Relaxed surfaces of NaInSe2 (R-3m)

Miller indices refer to the conventional cell with roughly a = 4.0 Å, c = 20.9 Å. A slab's termination, or an adsorbate's site, needn't be the most stable one. Unless it was free, the lattice is the bulk crystal's, which may come from another functional.

A (10-14) slab (5 In, 5 Na and 10 Se atoms), relaxed in r2SCAN:
20
Lattice="3.9972 0 0 0 8.3516 0 0 0 26.578" pbc="T T F"
Se 0 4.91 7.264
Na 1.999 2.596 7.47
Se 0 0.249 7.607
In 1.999 6.642 7.778
Na 0 4.526 10.299
In 0 0.383 10.377
Se 1.999 6.772 10.43
Se 1.999 2.285 10.471
Se 0 0.363 13.172
In 1.999 2.263 13.289
Na 1.999 6.438 13.289
Se 0 4.163 13.406
Se 1.999 2.24 16.107
Se 1.999 6.105 16.148
In 0 4.142 16.201
Na 0 0 16.279
In 1.999 6.235 18.8
Se 0 4.277 18.971
Na 1.999 1.929 19.108
Se 0 7.967 19.314

A (10-17) slab (14 In, 14 Na and 28 Se atoms), relaxed in r2SCAN:
56
Lattice="7.9944 0 0 -1.9986 10.6624 0 0 0 30.6381" pbc="T T F"
Na 5.996 10.18 7.565
Se 0.019 8.315 8.145
Se 3.98 8.315 8.143
Se -0.005 4.705 8.834
Se 4.004 4.717 8.852
In 1.998 6.502 8.879
In 5.998 6.559 8.868
Na 2.025 2.685 9.715
Na 5.971 2.682 9.721
Se 0 0.504 10.27
Se 3.998 0.483 10.333
In 0.012 9.277 10.73
In 3.986 9.275 10.728
Se 1.998 7.406 11.377
Se 5.998 7.432 11.382
Na -0.007 5.225 11.865
Na 4.004 5.235 11.889
Se 1.991 3.119 12.627
Se 6.003 3.118 12.629
In 3.997 1.225 12.999
In 0.001 1.248 13.059
Se -0.017 10.029 13.42
Se 4.014 10.028 13.422
Na 1.998 7.876 14.266
Na 5.996 7.873 14.27
Se 0.001 5.718 14.905
Se 3.997 5.727 14.934
In 2.005 3.847 15.318
In 5.99 3.847 15.321
Se -0.001 1.976 15.733
Se 3.998 1.967 15.704
Na -0.001 10.484 16.369
Na 3.998 10.48 16.372
Se 1.981 8.329 17.216
Se 6.012 8.328 17.218
In -0.001 6.446 17.579
In 3.998 6.469 17.639
Se 1.991 4.576 18.009
Se 6.003 4.575 18.011
Na 3.99 2.459 18.749
Na 0.007 2.469 18.773
Se 1.997 0.262 19.256
Se 5.997 0.288 19.261
In 2.01 9.082 19.91
In 5.984 9.08 19.908
Se 3.996 7.211 20.305
Se 0 7.19 20.368
Na 2.024 5.012 20.917
Na 5.97 5.009 20.923
In 1.997 1.135 21.77
In 5.997 1.192 21.759
Se 0.005 2.989 21.804
Se 3.99 2.977 21.787
Se 2.016 10.041 22.495
Se 5.977 10.042 22.493
Na 0 8.176 23.073

A (21-34) slab (9 In, 9 Na and 18 Se atoms), relaxed in r2SCAN:
36
Lattice="7.3329 0 0 2.1789 10.3487 0 0 0 25.069" pbc="T T F"
Se 2.91 7.038 7.216
Se 4.655 2.326 7.353
Na 8.409 9.98 7.386
In 3.891 4.73 7.904
Se 1.385 0.37 8.562
Na 7.245 3.055 8.675
In 4.532 8.255 8.938
Se 6 5.809 8.995
In 3.573 1.527 9.747
Na 8.559 6.77 9.844
Se 6.879 9.352 9.807
Se 2.459 4.052 10.018
Na 7.335 0.024 11.114
Se 5.822 2.621 11.275
In 4.851 5.17 11.404
Se 3.597 7.675 11.382
Se 2.554 0.918 12.37
Na 1.089 3.63 12.534
In 5.845 8.805 12.534
Se 6.958 6.343 12.699
In 4.66 2.09 13.665
Se 8.093 9.935 13.687
Se 3.69 4.64 13.794
Na 2.176 7.236 13.955
Se 7.053 3.208 15.051
Na 0.953 0.491 15.225
In 5.939 5.733 15.322
Se 4.812 8.258 15.262
Se 3.512 1.452 16.074
In 7.159 9.354 16.131
Na 2.267 4.206 16.394
Se 8.127 6.891 16.507
In 5.62 2.531 17.165
Se 4.857 4.935 17.716
Na 3.281 7.629 17.683
Se 6.602 0.222 17.853

A (10-11) slab (10 In, 10 Na and 20 Se atoms), relaxed in r2SCAN:
40
Lattice="7.3329 0 0 2.1789 7.6917 0 0 0 31.8952" pbc="T T F"
Na 2.418 7.647 7.623
Se 2.746 1.274 8.078
Se 3.77 5.174 8.119
In 4.502 2.888 9.287
In 5.616 6.698 9.279
Se 5.821 0.452 9.892
Se 6.843 4.279 9.946
Na 1.102 1.812 10.643
Na 2.151 5.578 10.662
Se 3.577 3.119 11.766
Se 4.694 7.006 11.764
In 4.768 0.724 12.542
In 5.866 4.576 12.503
Se 6.934 2.181 13.381
Se 8.043 6.04 13.376
Na 2.145 3.545 14.27
Na 3.234 7.395 14.274
Se 3.657 1.04 15.088
Se 4.758 4.886 15.057
In 5.845 2.499 15.948
In 6.935 6.344 15.948
Se 6.933 0.111 16.838
Se 8.034 3.958 16.808
Na 2.213 1.452 17.625
Na 3.302 5.294 17.621
Se 4.756 2.816 18.514
Se 5.826 6.649 18.519
In 5.825 0.421 19.392
In 6.923 4.274 19.353
Se 0.781 1.878 20.129
Se 1.843 5.683 20.131
Na 4.386 7.111 21.234
Na 3.256 3.185 21.252
Se 4.847 0.718 21.949
Se 5.87 4.546 22.003
In 7.189 2.109 22.608
In 8.254 5.991 22.616
Se 1.612 3.723 23.817
Se 2.767 7.514 23.777
Na 4.119 5.042 24.273
